Relaxed structures from a DFT study of a free-standing 0.8 nm diameter [010] nanowire of NiSi (Pnma); 14 atoms per repeat

They can include metastable forms, forms that only their symmetry keeps from distorting, and reference structures, such as a clean host or a free molecule. Many lattices were held, and may come from another functional.

A wire (7 Ni and 7 Si atoms), relaxed in PBEsol:
14
Lattice="3.3378 0 0 0 18.6 0 0 -9.3 16.1081" pbc="T F F"
Ni 0.834 3.492 5.471
Si 2.503 4.938 5.47
Ni 0.834 6.244 5.947
Si 0.834 1.736 6.955
Ni 2.503 3.357 7.197
Ni 2.503 5.99 7.696
Si 0.834 7.689 7.684
Ni 2.503 0.962 8.158
Si 0.834 4.42 8.27
Si 2.503 2.744 9.468
Si 2.503 7.9 9.54
Ni 0.834 6.254 9.572
Ni 0.834 3.909 10.51
Si 2.503 5.464 10.82

A wire (7 Ni and 7 Si atoms, net moment 0.3 μB), relaxed in r2SCAN:
14
Lattice="3.3378 0 0 0 18.6 0 0 -9.3 16.1081" pbc="T F F"
Ni 0.834 3.494 5.452
Si 2.504 4.944 5.499
Ni 0.834 6.288 5.897
Si 0.835 1.729 6.917
Ni 2.503 3.362 7.204
Ni 2.503 5.971 7.667
Si 0.834 7.651 7.703
Ni 2.503 0.985 8.148
Si 0.835 4.389 8.302
Si 2.503 2.756 9.487
Si 2.503 7.869 9.517
Ni 0.834 6.228 9.57
Ni 0.834 3.924 10.533
Si 2.503 5.511 10.861
